Relaxed surfaces of DyCsRu4Ge2As2 (P4/mmm)

Miller indices refer to the conventional cell with roughly a = 4.2 Å, c = 11.9 Å. A slab's termination, or an adsorbate's site, needn't be the most stable one. Unless it was free, the lattice is the bulk crystal's, which may come from another functional.

A (001) slab (4 As, 2 Cs, 2 Dy, 4 Ge and 8 Ru atoms), relaxed in r2SCAN:
20
Lattice="5.9542 0 0 0 5.9542 0 0 0 28.3734" pbc="T T F"
Cs 2.977 0 8.542
As 0 0 10.575
As 2.977 2.977 10.575
Ru 1.477 1.501 11.745
Ru 4.478 1.501 11.745
Ru 1.477 4.454 11.745
Ru 4.478 4.454 11.745
Ge 2.977 0 12.905
Ge 0 2.977 12.958
Dy 0 0 14.187
Dy 2.977 2.977 14.187
Ge 2.977 0 15.415
Ge 0 2.977 15.468
Ru 1.501 1.477 16.628
Ru 4.454 1.477 16.628
Ru 1.501 4.478 16.628
Ru 4.454 4.478 16.628
As 0 0 17.798
As 2.977 2.977 17.798
Cs 0 2.977 19.831

A (101) slab (6 As, 3 Cs, 3 Dy, 6 Ge and 12 Ru atoms), relaxed in r2SCAN with the first 10 atoms held:
30
Lattice="4.2102 0 0 0 12.7109 0 0 0 27.4658" pbc="T T F"
Ge 2.105 11.804 12.163
As 0 6.518 12.538
Ru 0 0.214 12.556
Ru 2.105 7.616 12.924
Cs 2.105 3.566 13.733
Dy 0 9.922 13.733
Ru 2.105 12.227 14.542
As 0 0.614 14.928
Ru 0 6.919 14.91
Ge 2.105 8.04 15.303
Ge 2.105 12.053 8.21
As 0 8.523 8.399
Ru 0 0.671 8.466
Ru 2.105 9.381 8.983
Cs 2.105 5.179 9.479
Dy 0 11.218 10.047
Ru 2.105 0.695 10.389
As 0 1.813 10.584
Ru 0 8.3 10.864
Ge 2.105 9.401 11.378
Ge 2.105 10.443 16.088
Ru 0 11.544 16.602
As 0 5.32 16.882
Ru 2.105 6.438 17.077
Dy 0 8.626 17.418
Cs 2.105 1.954 17.987
Ru 2.105 10.462 18.483
Ru 0 6.461 19
As 0 11.32 19.066
Ge 2.105 7.791 19.255

A (112) slab (8 As, 4 Cs, 4 Dy, 8 Ge and 16 Ru atoms), relaxed in r2SCAN:
40
Lattice="5.9542 0 0 0 13.3901 0 0 0 26.5048" pbc="T T F"
As 0 2.705 8.185
Cs 2.977 5.392 8.673
Ge 0 10.852 8.688
Ru 1.703 1.43 9.18
Ru 4.251 1.43 9.18
Dy 2.977 12.025 9.502
Ru 1.58 9.301 9.607
Ru 4.375 9.301 9.607
Ge 0 13.146 9.816
As 0 7.529 10.182
As 2.977 2.014 11.144
Ge 2.977 9.646 11.521
Ru 1.465 0.211 11.723
Ru 4.49 0.211 11.723
Cs 0 4.078 11.782
Dy 0 10.617 11.773
Ru 1.486 7.828 12.067
Ru 4.468 7.828 12.067
Ge 2.977 11.917 12.601
As 2.977 6.138 12.899
As 0 0.633 13.606
Ge 0 8.244 13.904
Ru 1.491 12.333 14.438
Ru 4.463 12.333 14.438
Cs 2.977 2.693 14.723
Dy 2.977 9.544 14.732
Ru 1.513 6.56 14.781
Ru 4.442 6.56 14.781
Ge 0 10.515 14.984
As 0 4.757 15.361
As 2.977 12.632 16.323
Ge 2.977 7.015 16.688
Ru 1.398 10.86 16.898
Ru 4.557 10.86 16.898
Dy 0 8.136 17.003
Ru 1.274 5.341 17.325
Ru 4.68 5.341 17.325
Cs 0 1.379 17.832
Ge 2.977 9.309 17.817
As 2.977 4.066 18.32

A (211) slab (12 As, 6 Cs, 6 Dy, 12 Ge and 24 Ru atoms), relaxed in r2SCAN:
60
Lattice="9.4144 0 0 -3.7657 12.1403 0 0 0 27.151" pbc="T T F"
As 1.728 3.629 8.305
Ge 8.482 0.194 8.54
Cs 4.97 6.464 8.561
Ru 0.063 10.6 8.573
Ru 6.838 1.962 8.822
Dy 2.083 0.377 9.129
As -1.836 9.399 9.323
Ru 0.011 2.556 9.419
Ru 2.874 10.916 9.442
Ge 4.629 1.935 9.724
As 7.566 4.034 9.879
Ru 5.687 10.664 10.129
Ru 2.785 3.281 10.341
Cs 0.87 6.937 10.345
Ge 0.88 11.75 10.451
Dy 7.478 0.807 11.19
Ru 5.643 3.481 11.233
As 3.772 9.538 11.162
Ru -0.953 10.438 11.299
Ge 1.004 2.192 11.594
As 3.767 4.847 11.946
Ge -2.777 11.821 12.039
Ru -0.918 3.578 12.11
Ru 1.89 10.582 12.258
Cs 6.58 7.26 12.565
Dy 3.771 1.226 12.76
Ru 1.887 3.861 13.077
Ru 4.718 10.788 13.096
Ge 6.59 2.678 13.288
As 0.002 9.607 13.382
As -0.002 5.162 13.769
Ge 2.825 12.09 13.863
Ru 4.696 3.981 14.055
Ru -1.887 10.907 14.074
Dy -0.006 1.403 14.391
Cs 2.835 7.508 14.586
Ru 7.524 4.186 14.893
Ru 0.918 11.19 15.041
Ge 2.777 2.948 15.112
As 5.648 9.921 15.205
Ge 2.762 0.436 15.557
Ru 0.953 4.33 15.852
Ru 3.771 11.288 15.918
Dy 5.702 1.821 15.961
As 5.642 5.23 15.989
Ge -0.88 3.018 16.7
Cs -0.87 7.831 16.806
Ru -2.785 11.487 16.81
Ru 3.727 4.104 17.022
As 1.849 10.734 17.272
Ge 8.551 0.693 17.427
Ru 3.755 0.072 17.732
Ru 6.54 3.853 17.709
As 1.836 5.37 17.828
Dy 1.682 2.251 18.022
Ru 6.342 0.666 18.329
Ge 4.698 2.434 18.611
Ru -0.063 4.169 18.578
Cs 4.444 8.305 18.59
As -1.728 11.14 18.846

A (314) slab (18 As, 9 Cs, 9 Dy, 18 Ge and 36 Ru atoms), relaxed in r2SCAN:
90
Lattice="13.3139 0 0 -2.6628 13.1226 0 0 0 27.7818" pbc="T T F"
Ge 12.219 0.764 8.521
Ru -1.716 12.299 8.504
Cs 0.307 8.141 8.68
Ru 12.521 3.356 8.843
As 10.596 4.774 8.755
As 2.62 11.275 9.252
Dy 1.526 1.607 9.447
Ru 7.436 12.929 9.466
Ru 0.552 12.284 9.563
Ge 8.103 1.266 9.71
Ge 3.929 3.293 9.701
As 6.665 5.291 9.844
Ru 8.668 4.049 9.946
Ru 1.944 4.526 9.942
Cs 9.287 8.506 9.885
Ru 3.522 12.991 10.603
Dy 10.789 2.113 10.667
As -1.356 11.333 10.673
Ru 10.065 12.819 10.716
Ge 4.076 1.026 10.85
Ru 4.614 5.127 11.009
Ru 11.29 5.105 11
As 2.652 6.56 11.048
Ge 0.003 3.772 11.081
Cs 5.268 9.27 11.105
As 7.982 12.025 11.625
Dy 6.56 2.722 11.703
Ru 8.682 0.276 11.901
Ru 2.084 0.129 12.022
Ru 0.62 5.85 12.118
Ge 0.068 1.464 12.232
Ru 7.302 5.647 12.155
As -1.383 7.155 12.189
Ge 9.342 4.329 12.253
Dy 2.681 3.306 12.639
Cs 1.377 9.828 12.695
As 4.057 12.508 12.92
Ru 4.704 0.699 13.164
Ru 11.359 0.637 13.252
Ge 5.295 4.96 13.318
Ru 9.927 6.397 13.284
Ge 9.383 2.039 13.395
Ru 3.301 6.329 13.38
As 7.901 7.646 13.432
Dy 11.983 3.782 13.891
Cs 10.651 10.344 13.891
As 0.087 13.041 14.35
Ru 7.35 1.235 14.402
Ge 1.268 5.526 14.387
Ru 0.724 1.167 14.498
Ge 5.356 2.605 14.464
Ru -0.708 6.927 14.53
Ru 5.947 6.866 14.617
As 3.931 8.18 14.862
Dy 7.97 4.259 15.143
Cs 6.611 10.859 15.086
Ge 1.31 3.236 15.529
Ge 10.583 6.1 15.55
As 12.034 0.41 15.592
Ru 3.349 1.917 15.626
Ru 10.032 1.714 15.664
Ru 8.568 7.435 15.76
Ru 1.97 7.288 15.88
Dy 4.091 4.843 16.079
As 0.007 8.662 16.156
As 7.999 1.005 16.734
Ge 10.648 3.793 16.701
Cs 2.72 11.417 16.677
Ru 6.037 2.438 16.773
Ru 12.676 2.459 16.782
Ge 6.575 6.538 16.932
Dy -0.138 5.452 17.115
Ru 11.237 7.868 17.065
As 9.345 9.354 17.109
Ru 4.466 7.696 17.178
Ru 8.708 3.039 17.84
Ru 1.983 3.516 17.835
As 3.986 2.273 17.938
Cs -1.298 12.181 17.897
Ge 6.722 4.271 18.08
Ge 2.548 6.298 18.072
Ru 7.436 8.403 18.219
Dy 9.125 5.958 18.335
Ru 0.553 7.758 18.316
As 5.368 9.413 18.53
Ru 11.444 4.209 18.939
As 0.055 2.79 19.027
Cs 7.681 12.546 19.101
Ge 11.746 6.801 19.261
Ru 9.705 8.388 19.278

A (315) slab (18 As, 9 Cs, 9 Dy, 18 Ge and 36 Ru atoms), relaxed in r2SCAN with the first 39 atoms held:
90
Lattice="13.3139 0 0 -6.657 13.717 0 0 0 26.9003" pbc="T T F"
As 2.663 0.723 11.708
Ru 0.666 2.063 11.726
Ru 7.323 2.063 11.726
Ge 5.326 3.425 11.731
Ge 1.331 6.267 11.677
Ru -0.666 7.629 11.682
Ru 5.991 7.629 11.682
As 3.994 8.969 11.7
Cs 6.657 11.705 11.704
Dy 7.988 5.169 12.286
Ge -2.663 6.913 12.841
Ru 1.997 8.275 12.846
Ru 8.654 8.275 12.846
As 11.983 1.369 12.873
Ru 3.328 2.71 12.89
Ru 9.985 2.71 12.89
Ge 1.331 4.071 12.896
As 0 9.615 12.864
Cs 2.663 12.351 12.868
Dy 3.994 5.815 13.45
As 7.988 2.015 14.037
Ge 6.657 7.559 14.005
Ru -1.997 8.921 14.01
Ru 4.66 8.921 14.01
As -3.994 10.261 14.028
Cs -1.331 12.997 14.032
Ru -0.666 3.356 14.054
Ru 5.991 3.356 14.054
Ge 10.651 4.717 14.06
Dy 0 6.461 14.614
As 3.994 2.661 15.201
Ru 1.997 4.002 15.218
Ru 8.654 4.002 15.218
Ge 6.657 5.363 15.224
Ge 2.663 8.205 15.169
Ru 0.666 9.567 15.175
Ru 7.323 9.567 15.175
As 5.326 10.907 15.192
Cs -5.326 13.643 15.196
Cs 5.895 8.141 7.221
As 2.663 6.528 8.174
Ge 4.175 2.351 8.275
Ru 6.214 0.786 8.392
Ru 4.445 4.955 8.411
Dy 6.84 3.326 9.051
Cs 1.464 10.249 9.197
Ge 9.328 5.018 9.333
Ru 8.471 0.832 9.439
Ru 2.194 1.306 9.395
Ge -0.003 2.294 9.398
Ru 0.674 6.265 9.412
As -1.352 7.441 9.368
As 3.804 13.338 9.38
Ru 7.343 6.24 9.528
Dy 2.52 3.939 10.124
Cs -2.677 11.013 10.373
Ru 11.376 1.447 10.532
Ge 9.387 2.797 10.547
Ru -3.351 6.961 10.521
Ru 3.319 6.97 10.472
As 7.972 8.346 10.516
Ru 4.691 1.457 10.556
Ge 5.294 5.6 10.572
As -0.086 13.696 10.645
Dy -1.319 4.582 11.176
Dy 9.319 7.029 15.721
Ge 2.679 6.033 16.337
Ru 3.296 10.175 16.346
As 1.416 11.654 16.255
As 0.021 3.282 16.378
Ru -1.969 4.668 16.373
Ru 4.664 4.673 16.416
Ge -1.393 8.805 16.352
Ru -3.391 10.147 16.368
Cs 10.656 0.633 16.653
Dy 5.443 7.675 16.768
Ru 0.677 5.343 17.415
As 9.344 4.227 17.531
Ru 7.314 5.403 17.489
Ge 7.985 9.267 17.492
Ru 5.804 10.302 17.501
Ru -0.474 10.778 17.455
As -2.475 11.968 17.508
Ge -1.302 6.585 17.588
Dy 1.144 8.28 17.84
Cs 6.303 1.437 17.939
Ru 3.514 6.653 18.514
Ru 1.775 10.82 18.504
Ge 3.814 9.249 18.61
As 5.313 5.108 18.7

A (213) slab (14 As, 7 Cs, 7 Dy, 14 Ge and 28 Ru atoms), relaxed in r2SCAN:
70
Lattice="9.4144 0 0 -1.8829 13.257 0 0 0 27.925" pbc="T T F"
Ru -0.635 12.419 8.435
Cs 1.15 8.052 8.502
Ge 8.679 0.805 8.703
As 3.722 11.167 8.682
Ru -0.221 3.4 8.935
As 7.527 5.107 8.93
Dy 2.088 1.595 9.181
Ge 4.637 3.157 9.169
Ru 1.758 12.33 9.162
Ru 2.786 4.499 9.665
Ru 4.905 12.833 9.85
Cs 6.529 9.019 10.172
Ge 4.799 0.887 10.29
Ru 5.619 4.967 10.335
As 3.733 6.494 10.624
As -0.022 11.504 10.564
Dy 7.452 2.46 10.804
Ru -1.82 13.089 10.824
Ge 0.925 3.856 11.009
Ru 8.444 5.352 11.135
Ru 2.902 0.159 11.71
Ru 1.853 5.855 12.002
Ge 1 1.623 12.143
As 5.705 12.372 12.095
Dy 3.759 3.228 12.236
Cs 2.834 9.861 12.204
As -0.029 7.3 12.277
Ru 5.687 0.563 12.517
Ge 6.55 4.774 12.577
Ru 4.666 6.263 12.835
Ru 8.492 0.968 13.417
Ru 7.48 6.718 13.613
Ge 6.604 2.458 13.731
As 1.948 13.136 13.915
Dy 0 4.011 13.962
As 5.583 8.143 14.01
Cs -0.941 10.64 13.962
Ge 2.81 5.564 14.194
Ru 1.935 1.305 14.312
Ru 0.922 7.054 14.508
Ru 4.748 1.76 15.09
Ge 2.864 3.249 15.348
Ru 3.727 7.459 15.408
As 0.029 0.723 15.648
Dy 5.655 4.795 15.689
Cs 4.697 11.419 15.721
Ge 8.414 6.4 15.782
As 1.827 8.907 15.83
Ru 7.561 2.167 15.923
Ru 6.513 7.863 16.215
Ru 0.97 2.67 16.79
Ge 8.49 4.166 16.915
Dy 1.962 5.563 17.121
Ru -0.063 8.19 17.101
As 5.681 1.529 17.301
As 7.554 9.775 17.361
Ru 3.796 3.056 17.59
Ge 4.615 7.135 17.635
Cs 1.003 12.261 17.753
Ru 2.626 8.447 18.074
Ru 6.628 3.524 18.26
Dy 7.326 6.428 18.744
Ge 4.777 4.866 18.756
Ru 5.773 8.95 18.763
As 1.888 2.916 18.995
Ru 0.221 4.622 18.99
Ge 0.735 7.218 19.222
As 3.81 10.112 19.243
Cs 6.382 13.228 19.423
Ru -1.247 8.861 19.49

A (212) slab (12 As, 6 Cs, 6 Dy, 12 Ge and 24 Ru atoms), relaxed in r2SCAN with the first 23 atoms held:
60
Lattice="9.4144 0 0 1.8829 12.5707 0 0 0 26.9646" pbc="T T F"
Ge 0.941 3.172 11.589
As 3.766 5.698 11.783
Ru 4.707 11.932 11.799
Cs 6.59 8.26 11.965
Ru 8.473 4.587 12.131
As 9.414 10.821 12.148
Ge 0.941 0.776 12.341
Ru 7.531 12.214 12.697
Dy 3.766 2.256 12.863
Ru 1.883 4.869 13.03
Ge 6.59 3.736 13.385
As 9.414 6.262 13.579
Ru 10.356 12.496 13.595
Cs 2.824 8.824 13.762
Ru 4.707 5.151 13.928
As 5.649 11.385 13.944
Ge 6.59 1.34 14.138
Ru 1.883 0.207 14.494
Dy 9.414 2.82 14.66
Ru 7.531 5.433 14.826
Ge 2.824 4.3 15.182
Ru 4.707 0.489 15.392
As 5.649 6.826 15.376
Cs 4.852 6.897 8.12
As 1.769 4.29 8.186
Ru 3.021 11.419 8.421
As 7.362 10.004 8.658
Ge 8.423 0.184 8.801
Ru 7.17 2.395 8.94
Ru 5.43 11.209 9.159
Dy 1.907 1.202 9.454
Ru 9.372 3.652 9.476
Ge 4.781 2.664 9.677
As 7.483 4.981 9.927
Cs 10.217 7.689 9.863
Ru 8.503 11.546 9.973
Ru 2.851 4.004 10.279
As 3.657 10.209 10.395
Ge 4.68 0.312 10.536
Ru 1.821 11.737 10.859
Ru 5.644 4.278 11.227
Dy 7.611 1.708 11.354
Ru 0.91 5.709 15.73
As 1.906 11.93 15.758
Ge 2.848 1.963 15.854
Cs 8.497 9.411 15.92
Dy 5.8 3.311 16.226
Ru 7.533 0.765 16.31
Ru 3.727 5.945 16.668
Ge 8.41 4.692 16.933
Ru 1.006 1.115 17.073
As 1.852 7.211 17.368
Ru 6.423 5.888 17.453
As 5.601 0.373 17.638
Ge 8.579 2.348 17.764
Cs 4.49 10.131 17.789
Ru 4.022 2.137 17.951
Dy 1.652 4.142 18.118
Ru 9.411 6.213 18.41
Ge 4.622 4.556 18.485

A (302) slab (16 As, 8 Cs, 8 Dy, 16 Ge and 32 Ru atoms), relaxed in r2SCAN with the first 34 atoms held:
80
Lattice="4.2102 0 0 0 36.9524 0 0 0 28.531" pbc="T T F"
Ge 2.105 34.291 12.142
As 0 7.206 12.289
Ru 2.105 25.735 12.302
Cs 2.105 17.037 12.428
Ru 2.105 8.339 12.555
As 0 26.868 12.567
Ge 2.105 36.736 12.714
Ru 0 0.94 12.985
Dy 0 10.718 13.111
Ru 0 20.497 13.238
Ge 2.105 21.653 13.509
Ru 2.105 13.098 13.668
As 0 31.521 13.656
Cs 2.105 4.4 13.795
As 0 14.231 13.933
Ru 2.105 32.654 13.921
Ge 2.105 24.099 14.081
Ru 0 25.255 14.351
Dy 0 35.034 14.478
Ru 0 7.86 14.604
Ge 2.105 9.016 14.875
Ru 2.105 0.46 15.035
As 0 18.884 15.022
Cs 2.105 28.715 15.161
As 0 1.593 15.3
Ru 2.105 20.017 15.288
Ge 2.105 11.461 15.447
Ru 0 12.618 15.718
Dy 0 22.396 15.844
Ru 0 32.175 15.971
Ge 2.105 33.331 16.242
As 0 6.247 16.389
Ru 2.105 24.775 16.401
Cs 2.105 16.078 16.528
As 0 8.498 8.071
Ru 2.105 9.42 8.525
Ge 2.105 36.579 8.747
Ru 0 0.974 8.865
Dy 0 11.631 9.163
As 0 33.063 9.321
Cs 2.105 5.473 9.44
Ru 2.105 13.902 9.579
As 0 14.932 9.6
Ru 2.105 33.997 9.776
Ge 2.105 24.465 10.154
Ru 0 25.695 10.442
Ru 0 8.823 10.474
Dy 0 35.942 10.663
Ru 2.105 1.191 10.779
Ge 2.105 9.973 10.837
As 0 20.34 10.795
Cs 2.105 29.825 10.764
As 0 2.322 10.857
Ru 2.105 21.312 11.172
Ge 2.105 12.381 11.404
Ru 0 13.57 11.591
Ru 0 33.121 11.792
Dy 0 23.385 11.944
As 0 25.982 16.645
Ru 2.105 7.416 16.655
Ge 2.105 35.805 16.764
Dy 0 9.745 17.046
Ru 0 0.003 17.157
Ru 0 19.681 17.212
Ge 2.105 20.699 17.645
Ru 2.105 11.865 17.77
As 0 30.802 18.1
Cs 2.105 3.29 18.19
As 0 12.828 18.16
Ge 2.105 23.182 18.241
Ru 2.105 31.933 18.181
Ru 0 24.306 18.276
Dy 0 34.145 18.28
Ru 0 7.41 18.517
Ge 2.105 8.622 18.823
Ru 2.105 36.081 19.144
Cs 2.105 27.757 19.283
As 0 0.045 19.631
Ru 0 32.162 20.087
Ge 2.105 33.512 20.2

A (113) slab (20 As, 10 Cs, 10 Dy, 20 Ge and 40 Ru atoms), relaxed in r2SCAN:
100
Lattice="11.9083 0 0 2.9771 14.9536 0 0 0 28.3188" pbc="T T F"
Cs 11.909 5.195 6.804
Ge 3.018 8.579 8.624
Ge 8.89 8.577 8.625
As 8.932 13.778 9.049
As 2.976 13.801 9.056
Ru 4.57 6.859 9.244
Ru 7.338 6.858 9.244
Ru 1.468 6.896 9.278
Ru 10.44 6.895 9.278
As 2.991 5.039 9.55
As 8.918 5.038 9.55
Dy 5.954 9.568 9.633
Dy 11.909 9.565 9.619
Ru 10.634 12.349 9.808
Ru 4.681 12.381 9.826
Ru 7.22 12.372 9.824
Ru 13.19 12.357 9.81
Ge 2.991 10.615 10.147
Ge 8.918 10.611 10.149
Cs 3.017 1.295 10.161
Cs 8.891 1.292 10.158
Ge 5.954 6.872 11.185
Ge 11.908 6.853 11.161
Ru 1.5 4.988 11.457
Ru 4.46 5 11.466
Ru 7.449 4.999 11.466
Ru 10.408 4.988 11.457
Dy 2.984 7.753 11.651
Dy 8.925 7.753 11.651
As 11.909 12.572 11.843
As 5.954 3.159 11.913
As 11.908 3.152 11.908
As 5.953 12.594 11.869
Ru 4.445 10.712 12.108
Ru 7.463 10.712 12.108
Ru 10.397 10.696 12.097
Ru 13.419 10.696 12.097
Ge 11.908 8.873 12.643
Ge 5.954 8.893 12.655
Cs 2.972 14.476 12.833
Cs 8.936 14.47 12.847
Ge 2.976 5.052 13.382
Ge 8.933 5.052 13.382
Ru 1.492 3.184 13.793
Ru 4.466 3.191 13.8
Ru 7.443 3.191 13.8
Ru 10.417 3.184 13.793
As 2.971 10.754 14.027
As 8.937 10.754 14.027
Dy 11.909 6.053 14.146
Dy 5.954 6.073 14.173
As 2.983 1.372 14.292
As 8.925 1.372 14.291
Ru 4.463 8.942 14.526
Ru 7.446 8.942 14.526
Ru 10.42 8.935 14.519
Ru 13.397 8.935 14.519
Ge 2.979 7.074 14.937
Ge 8.93 7.074 14.937
Cs 5.959 12.604 15.486
Cs 11.903 12.609 15.471
Ge 11.908 3.233 15.664
Ge 5.954 3.253 15.675
Ru 1.509 1.414 16.211
Ru 4.443 1.43 16.222
Ru 7.465 1.43 16.222
Ru 10.4 1.414 16.21
As 5.954 8.974 16.411
As 11.908 8.967 16.406
As 2.978 14.485 16.45
As 8.93 14.508 16.476
Dy 2.971 4.373 16.668
Dy 8.938 4.373 16.668
Ru 1.494 7.126 16.853
Ru 4.454 7.138 16.862
Ru 7.455 7.138 16.862
Ru 10.414 7.127 16.853
Ge 11.908 5.254 17.134
Ge 5.954 5.273 17.158
Ge 2.963 1.511 18.171
Ge 8.945 1.515 18.17
Cs 2.937 10.831 18.158
Cs 8.972 10.834 18.161
Ru 4.25 14.699 18.493
Ru 7.65 14.722 18.509
Ru 10.206 14.731 18.511
Ru 13.62 14.707 18.494
Dy 5.953 2.561 18.7
Dy 11.909 2.558 18.686
As 2.963 7.087 18.769
As 8.945 7.088 18.769
Ru 4.486 5.23 19.041
Ru 7.422 5.231 19.041
Ru 1.384 5.267 19.075
Ru 10.524 5.268 19.075
As 5.955 13.279 19.263
As 11.907 13.301 19.269
Ge 2.936 3.547 19.694
Ge 8.972 3.549 19.694
Cs 5.953 6.931 21.515
